Relaxed surfaces of CsFeTi2O6 (Immm)

Miller indices refer to the conventional cell with roughly a = 3.8 Å, b = 17.0 Å, c = 8.9 Å. A slab's termination, or an adsorbate's site, needn't be the most stable one. Unless it was free, the lattice is the bulk crystal's, which may come from another functional.

A (010) slab (8 Cs, 8 Fe, 48 O and 16 Ti atoms), relaxed in r2SCAN+U:
80
Lattice="7.6387 0 0 0 8.9607 0 0 0 33.662" pbc="T T F"
Cs 3.82 2.813 8.56
Cs 0 6.148 8.561
O 1.948 1.598 10.331
O 5.691 1.598 10.331
O 1.91 4.48 10.349
O 5.729 4.48 10.349
O 1.872 7.362 10.331
O 5.767 7.362 10.331
Fe 1.909 0 11.411
Fe 5.729 0 11.411
Ti 1.884 2.982 11.493
Ti 5.755 2.982 11.493
Ti 1.936 5.978 11.493
Ti 5.703 5.978 11.493
O 0 0.005 12.015
O 0 2.954 11.997
O 3.819 2.964 11.973
O 0 5.997 11.973
O 3.819 6.006 11.998
O 3.819 8.956 12.015
O 1.907 1.522 13.037
O 5.731 1.522 13.038
O 1.91 4.481 13.01
O 5.729 4.48 13.01
O 1.912 7.439 13.038
O 5.727 7.439 13.037
Ti 0 1.481 13.547
Ti 3.819 1.497 13.524
Ti 0 7.464 13.524
Ti 3.819 7.479 13.547
Fe 0 4.482 13.593
Fe 3.82 4.479 13.593
O 3.819 0.009 14.68
O 0 2.888 14.689
O 3.819 2.89 14.682
O -0.001 6.071 14.682
O 3.819 6.072 14.689
O 0 8.951 14.679
Cs 1.914 1.988 16.831
Cs 5.724 1.988 16.831
Cs 1.905 6.972 16.831
Cs 5.734 6.972 16.831
O 3.819 0.009 18.982
O 0 2.888 18.973
O 3.82 2.89 18.98
O 0 6.071 18.98
O 3.819 6.072 18.973
O 0 8.951 18.983
Ti 0 1.481 20.115
Ti 3.819 1.497 20.138
Fe -0.001 4.482 20.069
Fe 3.819 4.479 20.069
Ti 0 7.464 20.138
Ti 3.819 7.479 20.115
O 1.907 1.522 20.624
O 5.731 1.522 20.625
O 1.912 7.439 20.624
O 5.726 7.439 20.624
O 1.909 4.48 20.652
O 5.729 4.481 20.652
O 0 0.005 21.647
O 3.819 8.956 21.647
O 0 2.954 21.665
O 3.819 2.964 21.689
O 0 5.997 21.689
O 3.819 6.006 21.664
Ti 1.883 2.982 22.169
Ti 5.755 2.982 22.169
Ti 1.935 5.978 22.169
Ti 5.703 5.978 22.169
Fe 1.91 0 22.251
Fe 5.729 0 22.251
O 1.947 1.598 23.331
O 5.69 1.598 23.331
O 1.909 4.48 23.313
O 5.729 4.48 23.313
O 1.871 7.362 23.331
O 5.767 7.362 23.331
Cs 3.819 2.813 25.102
Cs -0.001 6.148 25.101

A (011) slab (8 Cs, 8 Fe, 48 O and 16 Ti atoms), relaxed in r2SCAN+U with the first 32 atoms held:
80
Lattice="7.6387 0 0 1.9099 9.7335 0 0 0 31.4476" pbc="T T F"
O 1.91 0.153 12.736
O 5.729 0.153 12.736
O 1.909 5.299 13.327
O 5.729 5.299 13.327
Cs 3.819 2.979 13.514
Cs 7.639 2.979 13.514
O 3.82 7.524 13.961
O 7.639 7.524 13.961
Fe 1.91 7.006 14.23
Fe 5.729 7.006 14.23
Ti 3.819 9.559 14.586
Ti 7.639 9.559 14.586
O 1.91 9.131 14.843
O 5.729 9.131 14.843
O 1.91 1.489 15.303
O 5.729 1.489 15.303
O 1.909 6.76 16.145
O 5.729 6.76 16.145
O 3.819 8.852 16.604
O 7.639 8.852 16.604
Ti 1.91 8.424 16.861
Ti 5.729 8.424 16.861
Fe 1.909 1.243 17.218
Fe 5.729 1.243 17.218
O 3.819 0.725 17.486
O 7.638 0.725 17.486
Cs 3.819 5.271 17.934
Cs 7.639 5.271 17.934
O 1.91 2.95 18.121
O 5.729 2.95 18.121
O 1.91 8.096 18.711
O 5.729 8.096 18.711
O 1.908 2.74 8.232
O 5.73 2.741 8.231
O 3.819 4.907 8.546
O 7.639 4.908 8.546
Ti 1.909 4.296 8.848
Ti 5.729 4.297 8.848
Fe 3.819 6.689 9.427
Fe 7.639 6.689 9.427
O 1.91 6.426 9.504
O 5.728 6.426 9.501
Cs 3.82 1.096 9.677
Cs 7.638 1.102 9.691
O 3.819 8.496 10.147
O 7.639 8.496 10.147
O 1.909 4.011 10.743
O 5.729 4.011 10.743
O 3.82 6.104 11.359
O 7.639 6.104 11.359
Ti 1.91 5.651 11.568
Ti 5.729 5.651 11.568
Ti 3.819 8.215 11.932
Ti 7.639 8.215 11.932
O 1.91 7.726 12.144
O 5.729 7.726 12.145
O 1.91 0.523 19.303
O 5.729 0.523 19.303
Ti 3.819 0.035 19.516
Ti 7.639 0.035 19.516
Ti 1.91 2.598 19.879
Ti 5.729 2.598 19.879
O 3.82 2.145 20.089
O 7.639 2.145 20.089
O 1.91 4.238 20.704
O 5.729 4.238 20.705
O 1.91 9.487 21.3
O 5.729 9.487 21.3
Cs 3.82 7.147 21.756
Cs 7.638 7.153 21.771
O 1.91 1.823 21.943
O 5.73 1.823 21.947
Fe 3.819 1.56 22.02
Fe 7.639 1.561 22.02
Ti 1.91 3.953 22.599
Ti 5.729 3.953 22.6
O 3.819 3.341 22.902
O 7.639 3.343 22.902
O 1.911 5.509 23.216
O 5.728 5.508 23.217

A (110) slab (8 Cs, 8 Fe, 48 O and 16 Ti atoms), relaxed in r2SCAN+U:
80
Lattice="8.9607 0 0 -4.4803 8.8495 0 0 0 30.3706" pbc="T T F"
O 1.574 1.957 7.976
O 7.387 1.957 7.976
O 4.48 1.784 8.227
Fe 0 2.936 8.53
Ti 3.013 2.912 8.596
Ti 5.948 2.912 8.596
O 4.48 4.272 8.694
O -1.528 4.358 8.83
O 1.528 4.358 8.83
Cs -2.171 8.087 9.242
Cs 2.171 8.087 9.242
O 2.949 2.847 10.433
O 6.011 2.847 10.433
O 0 2.917 10.451
Ti -1.485 4.457 10.704
Ti 1.485 4.457 10.704
Fe 4.48 4.492 10.768
O 0 5.552 11.017
O 2.918 5.555 10.977
O 6.043 5.555 10.977
O 1.585 0.846 11.882
O 7.376 0.846 11.882
O 4.48 0.853 11.952
Fe 0 1.932 12.171
Ti 2.982 1.952 12.213
Ti 5.978 1.952 12.213
O -1.533 3.487 12.504
O 1.533 3.487 12.504
O 4.48 3.46 12.481
Cs -1.982 7.208 13.284
Cs 1.982 7.208 13.284
O 2.957 2.043 14.146
O 6.004 2.043 14.146
O 0 2.083 14.151
Ti -1.491 3.585 14.446
Ti 1.491 3.585 14.446
Fe 4.48 3.627 14.482
O 0 4.693 14.701
O 2.896 4.695 14.716
O 6.065 4.695 14.716
O 1.585 0.033 15.655
O 4.48 0.035 15.67
O 7.376 0.033 15.655
Fe 0 1.101 15.889
Ti 2.989 1.143 15.924
Ti 5.972 1.143 15.924
O 4.48 2.645 16.22
O 1.523 2.685 16.225
O 7.437 2.685 16.225
Cs -1.982 6.37 17.087
Cs 1.982 6.37 17.087
O 2.947 1.242 17.867
O 6.013 1.242 17.867
O 0 1.268 17.89
Ti 1.498 2.776 18.157
Fe 4.48 2.796 18.2
Ti 7.463 2.776 18.157
O 0 3.875 18.418
O 2.896 3.882 18.488
O 6.065 3.882 18.488
O -2.918 8.022 19.394
O 0 8.026 19.354
O 2.918 8.022 19.394
Fe 0 0.237 19.603
Ti 2.996 0.271 19.667
Ti 5.965 0.271 19.667
O 4.48 1.811 19.919
O 1.531 1.881 19.937
O 7.43 1.881 19.937
Cs -2.171 5.49 21.128
Cs 2.171 5.49 21.128
O 2.952 0.37 21.54
O 6.008 0.37 21.54
O 0 0.457 21.677
Ti 1.467 1.816 21.775
Fe 4.48 1.792 21.84
Ti 7.493 1.816 21.775
O 0 2.944 22.144
O 2.907 2.771 22.395
O 6.054 2.771 22.395

A (130) slab (8 Cs, 8 Fe, 48 O and 16 Ti atoms), relaxed in r2SCAN+U:
80
Lattice="8.9607 0 0 -4.4803 10.3675 0 0 0 28.1066" pbc="T T F"
O 4.48 7.032 8.323
O -1.539 7.109 8.327
O 1.539 7.109 8.327
O -2.907 9.526 9.003
O 2.907 9.526 9.003
O 0 9.554 9.025
Cs 2.458 1.916 9.104
Cs 6.503 1.916 9.104
Fe 0 5.922 9.108
Ti 3.002 5.989 9.142
Ti 5.958 5.989 9.142
O -1.579 4.786 9.323
O 1.579 4.786 9.323
O 4.48 4.805 9.485
Ti -1.478 8.557 9.528
Ti 1.478 8.557 9.528
Fe 4.48 8.647 9.529
O 0 7.267 10.484
O -2.939 7.156 10.552
O 2.939 7.156 10.552
O 4.48 9.144 11.457
O -1.534 9.18 11.46
O 1.534 9.18 11.46
O 1.586 1.281 11.973
O 4.48 1.27 11.977
O 7.375 1.281 11.973
Cs 2.447 4.187 12.326
Cs 6.513 4.187 12.326
Fe 0 7.918 12.371
Ti -2.984 7.959 12.39
Ti 2.984 7.959 12.39
Fe 0 0.402 12.641
Ti 2.99 0.352 12.651
Ti 5.971 0.352 12.651
O -1.581 7.008 13.029
O 1.581 7.008 13.029
O 4.48 7.031 13.05
O -2.96 9.471 13.609
O 0 9.505 13.583
O 2.96 9.471 13.609
O 0 1.047 14.524
O 2.96 1.082 14.498
O 6 1.082 14.498
O 1.581 3.544 15.078
O 4.48 3.521 15.057
O 7.379 3.544 15.078
Ti -2.99 10.2 15.455
Fe 0 10.151 15.465
Ti 2.99 10.2 15.455
Fe 0 2.634 15.736
Ti 2.984 2.593 15.717
Ti 5.977 2.593 15.717
Cs -2.447 6.366 15.781
Cs 2.447 6.366 15.781
O -1.586 9.271 16.134
O 1.586 9.271 16.134
O 4.48 9.283 16.129
O 1.534 1.372 16.647
O 4.48 1.409 16.649
O 7.427 1.372 16.647
O 0 3.285 17.622
O 2.939 3.397 17.555
O 6.022 3.397 17.555
Fe 4.48 1.905 18.578
Ti 1.478 1.995 18.579
Ti 7.482 1.995 18.579
O 4.48 5.747 18.621
O -1.579 5.766 18.784
O 1.579 5.766 18.784
Fe 0 4.63 18.999
Ti 3.002 4.564 18.964
Ti 5.958 4.564 18.964
Cs -2.458 8.636 19.003
Cs 2.458 8.636 19.003
O 0 0.999 19.082
O 2.907 1.026 19.104
O 6.053 1.026 19.104
O 1.539 3.444 19.78
O 7.422 3.444 19.78
O 4.48 3.52 19.784

A (141) slab (16 Cs, 16 Fe, 96 O and 32 Ti atoms), relaxed in r2SCAN+U:
160
Lattice="13.6351 0 0 2.397 15.9132 0 0 0 27.9035" pbc="T T F"
O 8.029 5.935 8.318
O 2.41 13.892 8.318
O 7.125 2.719 8.473
O 15.142 10.676 8.472
Cs 5.183 0.472 8.654
Cs 13.199 8.429 8.654
O 2.238 0.012 9.02
O 10.254 7.968 9.02
Ti 7.769 4.18 9.062
Ti 2.151 12.137 9.062
O 13.136 0.682 9.247
O 7.517 8.639 9.247
Fe 9.856 6.201 9.476
Fe 4.237 14.158 9.476
O 9.508 4.245 9.832
Ti 7.032 6.816 9.756
O 3.889 12.202 9.832
Ti 15.048 14.772 9.756
O 1.405 2.796 9.951
O 9.421 10.753 9.951
Ti 1.153 1.005 10.14
O 12.14 3.333 10.116
Ti 9.169 8.961 10.14
O 6.521 11.29 10.116
O 6.588 4.976 10.227
O 14.604 12.933 10.227
Cs 3.458 5.143 10.283
Cs 11.475 13.099 10.283
O 5.514 7.549 10.434
O 13.53 15.505 10.434
Fe 11.78 1.429 10.616
Fe 6.161 9.385 10.616
O 14.049 5.441 10.718
O 8.43 13.398 10.718
O 11.129 6.02 10.917
O 8.568 6.882 10.854
O 5.51 13.976 10.917
O 2.949 14.839 10.854
Ti 13.766 3.687 11.025
Ti 8.147 11.643 11.025
Ti 10.71 3.981 11.386
Ti 5.091 11.938 11.386
O 5.009 0.279 11.65
O 13.025 8.236 11.65
O 13.366 1.57 11.67
O 10.369 2.235 11.691
O 7.747 9.526 11.67
O 4.75 10.191 11.69
O 2.189 0.705 11.834
O 10.205 8.661 11.834
Cs 7.351 2.105 11.857
Fe 12.863 6.33 11.943
Cs 1.732 10.062 11.857
Fe 7.244 14.287 11.943
O 4.069 2.892 12.544
O 12.359 4.269 12.499
Ti 9.762 6.662 12.506
O 12.085 10.849 12.544
O 6.74 12.225 12.499
Ti 4.143 14.619 12.506
O 1.2 3.49 12.739
O 9.55 4.839 12.688
O 9.216 11.447 12.739
O 3.931 12.796 12.688
Ti 3.833 1.071 12.788
Ti 11.849 9.028 12.788
Cs 6.089 5.758 13.218
Cs 14.106 13.714 13.218
Fe 0.724 1.395 13.356
O 3.14 5.494 13.37
O 11.402 6.979 13.432
Fe 8.74 9.352 13.356
O 11.156 13.451 13.37
O 5.782 14.935 13.432
O 13.863 6.136 13.636
O 8.58 7.431 13.628
O 8.244 14.093 13.636
O 2.961 15.387 13.629
Ti 2.871 3.744 13.741
Ti 10.887 11.701 13.741
Ti 13.43 4.101 14.162
Ti 7.811 12.058 14.162
O 7.722 0.415 14.275
O 2.439 1.709 14.268
O 2.103 8.371 14.275
O 10.455 9.666 14.268
O 4.9 0.867 14.471
O 13.161 2.351 14.534
Fe 1.943 6.45 14.548
O 12.916 8.823 14.471
O 7.542 10.308 14.534
Fe 9.959 14.407 14.548
Cs 10.212 2.088 14.686
Cs 4.593 10.044 14.685
Ti 12.469 6.774 15.115
Ti 6.85 14.731 15.115
O 6.752 3.007 15.215
O 1.467 4.355 15.165
O 14.768 10.963 15.215
O 9.483 12.312 15.165
Ti 6.54 1.183 15.398
O 3.943 3.577 15.404
O 12.233 4.954 15.359
Ti 14.556 9.14 15.398
O 11.959 11.533 15.404
O 6.614 12.91 15.359
Fe 3.438 1.515 15.96
Cs 8.951 5.74 16.047
Fe 11.454 9.472 15.96
Cs 3.332 13.697 16.047
O 14.113 7.141 16.069
O 8.494 15.097 16.069
O 5.933 5.611 16.213
O 2.936 6.276 16.234
O 13.949 13.567 16.213
O 10.952 14.233 16.234
O 11.293 7.567 16.254
O 5.674 15.523 16.254
Ti 5.592 3.864 16.517
Ti 13.608 11.821 16.517
Ti 2.536 4.159 16.878
Ti 10.552 12.116 16.878
O 7.734 0.963 17.049
O 5.173 1.826 16.987
O 2.115 8.92 17.049
O 13.189 9.782 16.987
O 2.252 2.405 17.186
O 10.269 10.361 17.186
Fe 4.522 6.417 17.287
Fe 12.538 14.373 17.287
O 10.788 0.297 17.47
O 5.169 8.254 17.47
Cs 12.843 2.703 17.62
Cs 7.224 10.66 17.62
O 9.714 2.869 17.676
O 4.095 10.826 17.676
O 4.161 4.512 17.787
Ti 1.513 6.841 17.763
O 12.177 12.469 17.787
Ti 9.529 14.797 17.763
O 1.262 5.05 17.953
O 9.278 13.006 17.953
Ti 9.27 1.03 18.148
O 6.793 3.6 18.072
Ti 3.651 8.987 18.147
O 14.809 11.557 18.072
Fe 6.446 1.644 18.427
Fe 14.462 9.601 18.427
O 3.166 7.163 18.656
O 11.182 15.12 18.656
Ti 8.532 3.665 18.841
Ti 2.913 11.622 18.841
O 14.064 7.834 18.883
O 8.445 15.79 18.883
Cs 11.119 7.374 19.249
Cs 5.5 15.33 19.249
O 9.176 5.126 19.431
O 3.557 13.083 19.431
O 8.272 1.91 19.586
O 2.653 9.867 19.586

A (110) slab (8 Cs, 8 Fe, 48 O and 16 Ti atoms), relaxed in r2SCAN+U:
80
Lattice="8.9607 0 0 -4.4803 8.8495 0 0 0 31.2974" pbc="T T F"
Cs 1.586 8.149 8.235
O -0.01 2.995 9.004
O 2.945 2.924 9.062
O 6.01 2.871 9.06
O 6.033 5.396 9.19
O 2.863 5.464 9.186
Ti -1.492 4.272 9.417
Ti 1.459 4.27 9.44
Fe 4.45 4.316 9.369
O -0.011 5.482 9.407
O 7.365 0.884 10.534
O 1.554 0.936 10.552
O 4.484 0.894 10.552
Fe -0.026 1.934 10.748
Ti 2.991 2.008 10.71
Ti 5.954 2.026 10.74
O 4.475 3.542 11.134
O -1.544 3.626 11.144
O 1.534 3.648 11.157
Cs -2.177 7.198 11.558
Cs 1.971 7.186 11.908
O 2.95 2.126 12.746
O -0.008 2.158 12.733
O 6.011 2.124 12.756
Fe 4.476 3.652 13.127
Ti -1.497 3.621 13.15
Ti 1.496 3.61 13.158
O 0.001 4.725 13.402
O 2.895 4.74 13.379
O 6.06 4.743 13.353
O 1.584 0.06 14.183
O 4.484 0.067 14.198
O 7.375 0.055 14.206
Ti 2.988 1.169 14.441
Fe 0.001 1.122 14.464
Ti 5.971 1.171 14.461
O 4.481 2.653 14.845
O 1.521 2.69 14.857
O 7.441 2.695 14.853
Cs -1.966 6.407 15.579
Cs 1.981 6.345 15.718
O 2.963 1.214 16.441
O 6.003 1.208 16.445
O 0.002 1.251 16.453
Ti 7.473 2.732 16.837
Fe 4.482 2.781 16.834
Ti 1.495 2.734 16.856
O -0.001 3.837 17.1
O 2.899 3.843 17.115
O 6.068 3.848 17.091
O -2.892 8.014 17.915
O 0.002 8.027 17.895
O 2.904 8.009 17.946
Ti 2.988 0.292 18.138
Ti 5.98 0.281 18.147
Fe 0.007 0.251 18.17
O 7.432 1.779 18.542
O 4.491 1.744 18.565
O 1.533 1.777 18.551
Cs -2.009 5.568 19.395
Cs 2.145 5.55 19.733
O 2.948 0.254 20.139
O 6.027 0.276 20.153
O 0.008 0.36 20.163
Ti 1.492 1.894 20.587
Ti 7.489 1.875 20.557
Fe 4.508 1.969 20.551
O -0.001 3.008 20.747
O 2.928 2.967 20.744
O 6.079 3.017 20.767
O 0.013 7.268 21.89
Fe 4.513 8.434 21.927
Ti -1.457 8.482 21.857
Ti 1.495 8.477 21.879
O -2.86 7.288 22.114
O 2.929 7.353 22.101
O 1.538 0.978 22.234
O 7.434 1.028 22.238
O 4.492 0.906 22.292
Cs -1.549 4.608 23.06

A (152) slab (12 Cs, 12 Fe, 72 O and 24 Ti atoms), relaxed in r2SCAN+U with the first 60 atoms held:
120
Lattice="11.2942 0 0 0.32 11.7704 0 0 0 31.4717" pbc="T T F"
O 2.882 7.358 12.639
O 4.975 2.651 12.671
Ti 3.51 3.826 12.665
O 1.737 4.99 12.94
Ti 1.128 8.541 12.876
O 10.99 9.647 12.918
O 3.355 0.296 13.37
Cs 8.379 2.282 13.387
Fe 4.298 8.559 13.376
O 5.768 7.31 13.456
Fe 1.524 1.505 13.647
O 11.348 2.754 13.567
Cs 8.737 7.782 13.635
O 2.466 9.768 13.652
O 6.126 0.417 14.104
Ti 4.693 1.523 14.146
O 4.085 5.073 14.083
O 2.939 2.706 14.383
Ti 2.312 6.238 14.357
O 0.846 7.413 14.352
O 6.913 5.077 14.895
Ti 5.447 6.252 14.89
O 4.82 9.784 14.864
O 1.313 0.303 15.143
Ti 3.066 10.967 15.101
O 3.674 7.416 15.164
O 5.293 2.722 15.595
Cs 10.316 4.708 15.612
Fe 6.235 10.985 15.6
O 7.705 9.736 15.68
O 1.991 5.18 15.791
O 4.083 0.423 15.877
Fe 3.461 3.931 15.871
Cs 10.674 10.208 15.86
O 8.064 2.843 16.329
O 6.022 7.499 16.307
Ti 6.63 3.949 16.371
O 4.877 5.132 16.608
Ti 4.249 8.664 16.582
O 2.784 9.839 16.576
O 6.437 0.44 17.088
O 8.85 7.503 17.12
Ti 7.384 8.678 17.115
Ti 4.683 1.623 17.325
O 3.25 2.729 17.367
O 5.612 9.842 17.389
Fe 7.852 1.64 17.825
O 7.23 5.148 17.82
Cs 0.959 7.134 17.837
O 9.323 0.392 17.905
O 3.928 7.606 18.016
Cs 0.997 0.864 18.084
O 6.021 2.849 18.101
Fe 5.399 6.357 18.096
O 7.959 9.925 18.532
O 10.001 5.269 18.553
Ti 8.568 6.375 18.596
O 4.401 0.495 18.801
O 6.814 7.558 18.833
Ti 6.186 11.09 18.806
O 7.153 4.099 8.152
O 9.994 2.402 8.33
Ti 8.591 3.612 8.898
O 1.692 2.538 8.997
Cs 4.652 2.943 9.074
Fe 0.182 3.626 9.161
O 9.912 4.932 9.281
O 0.187 0.257 9.718
Ti 9.851 1.302 9.99
O 8.242 2.352 10.219
Ti 1.579 1.35 10.402
O 0.931 4.929 10.372
O 3.057 0.283 10.484
Cs 6.133 6.732 10.487
O 10.994 2.555 10.821
Ti 10.374 6.145 10.794
O 9.003 7.141 10.826
O 9.648 11.688 11.053
O 3.735 4.953 11.219
O 1.692 9.73 11.208
Cs 6.656 11.594 11.153
Fe 2.163 6.08 11.334
O 0.551 7.249 11.45
Fe 11.377 10.856 11.439
O 2.126 2.683 11.847
O 4.515 9.697 11.848
Ti 3.071 10.797 11.886
O 0.979 0.352 12.186
Ti 0.367 3.809 12.191
O 10.218 4.966 12.249
O 10.772 9.95 19.223
O 8.397 2.793 19.286
Ti 9.329 11.107 19.281
O 7.25 0.463 19.624
Ti 6.625 4.119 19.586
O 5.181 5.218 19.624
Fe 9.614 4.06 20.033
O 9.145 7.667 20.022
Fe 7.533 8.836 20.137
Cs 3.04 3.321 20.319
O 8.004 5.186 20.263
O 5.961 9.963 20.252
O 11.343 3.227 20.419
O 0.693 7.774 20.646
O 9.676 0.59 20.65
Ti 10.617 8.771 20.677
O 6.319 2.862 20.988
Cs 3.563 8.184 20.984
Ti 7.798 1.796 21.07
O 8.765 9.986 21.1
O 1.134 0.794 21.253
Ti 10.819 1.843 21.482
O 9.189 2.888 21.753
O 11.078 9.984 22.191
Fe 9.515 11.29 22.311
Cs 4.724 0.202 22.397
O 7.684 0.608 22.475
Ti 1.105 11.303 22.573
O 10.677 0.744 23.141
O 2.544 10.817 23.32

A (001) slab (12 Cs, 12 Fe, 72 O and 24 Ti atoms), relaxed in r2SCAN+U with the first 68 atoms held:
120
Lattice="7.6387 0 0 3.8198 17.282 0 0 0 31.127" pbc="T T F"
O 1.91 4.85 12.606
O 5.729 4.85 12.606
Ti 3.819 5.348 12.575
Ti 7.639 5.348 12.575
Ti 3.82 11.934 12.575
Ti 7.639 11.934 12.575
O 5.729 12.432 12.606
O 9.549 12.432 12.606
O 1.909 2.146 12.67
O 5.729 2.146 12.67
O 5.73 15.136 12.67
O 9.549 15.136 12.67
Cs 1.91 8.641 13.074
Cs 5.729 8.641 13.074
Cs 0 0 13.573
Cs 3.819 0 13.573
O 3.819 3.791 14.041
O 7.639 3.791 14.041
O 3.82 6.495 13.976
O 7.639 6.495 13.976
O 3.819 10.787 13.976
O 7.639 10.787 13.976
O 3.82 13.491 14.041
O 7.639 13.491 14.041
Ti 1.91 3.293 14.072
Ti 5.729 3.293 14.072
Ti 5.729 13.989 14.072
Ti 9.549 13.989 14.072
O 1.91 2.151 15.564
O 5.729 2.151 15.564
O 1.91 4.812 15.564
O 5.729 4.812 15.564
Fe 3.819 5.395 15.564
Fe 7.639 5.395 15.564
Fe 3.82 11.887 15.564
Fe 7.639 11.887 15.564
O 5.73 12.47 15.564
O 9.549 12.47 15.564
O 5.729 15.131 15.564
O 9.549 15.131 15.564
Ti 1.91 3.293 17.055
Ti 5.729 3.293 17.055
O 3.819 3.791 17.086
O 7.639 3.791 17.086
O 3.82 13.491 17.086
O 7.639 13.491 17.086
Ti 5.729 13.989 17.055
Ti 9.549 13.989 17.055
O 3.82 6.495 17.151
O 7.639 6.495 17.151
O 3.819 10.787 17.151
O 7.639 10.787 17.151
Cs 0 0 17.554
Cs 3.819 0 17.554
Cs 1.91 8.641 18.053
Cs 5.729 8.641 18.053
O 1.909 2.146 18.457
O 5.729 2.146 18.457
O 1.91 4.85 18.521
O 5.729 4.85 18.521
O 5.729 12.432 18.521
O 9.549 12.432 18.521
O 5.73 15.136 18.457
O 9.549 15.136 18.457
Ti 3.819 5.348 18.552
Ti 7.639 5.348 18.552
Ti 3.82 11.934 18.552
Ti 7.639 11.934 18.552
Cs 5.731 8.641 7.889
Cs 9.547 8.641 7.889
O 3.82 6.404 8.256
O 7.639 6.403 8.256
O 3.82 10.878 8.256
O 7.639 10.879 8.256
Ti 3.819 5.335 9.544
Ti 7.639 5.335 9.544
Ti 3.82 11.947 9.544
Ti 7.639 11.947 9.544
O 1.91 4.624 9.57
O 5.729 4.624 9.57
O 5.729 12.658 9.57
O 9.549 12.658 9.57
O 3.82 3.696 11.106
O 7.639 3.696 11.106
O 3.819 6.416 11.106
O 7.639 6.415 11.106
O 3.82 10.866 11.106
O 7.639 10.867 11.106
O 3.819 13.586 11.106
O 7.639 13.586 11.106
Fe 1.91 3.433 11.162
Fe 5.729 3.433 11.162
Fe 5.729 13.849 11.162
Fe 9.549 13.849 11.162
Fe 1.91 3.433 19.965
Fe 5.729 3.433 19.965
O 3.82 3.696 20.021
O 7.639 3.696 20.021
O 3.819 6.416 20.021
O 7.639 6.415 20.021
O 3.82 10.866 20.021
O 7.639 10.867 20.021
O 3.819 13.586 20.021
O 7.639 13.586 20.021
Fe 5.729 13.849 19.965
Fe 9.549 13.849 19.965
O 1.91 4.624 21.558
O 5.729 4.624 21.558
Ti 3.819 5.335 21.583
Ti 7.639 5.335 21.583
Ti 3.82 11.947 21.583
Ti 7.639 11.947 21.583
O 5.729 12.658 21.558
O 9.549 12.658 21.558
O 3.82 6.404 22.871
O 7.639 6.403 22.871
O 3.82 10.878 22.871
O 7.639 10.879 22.871
Cs 5.731 8.641 23.238
Cs 9.547 8.641 23.238
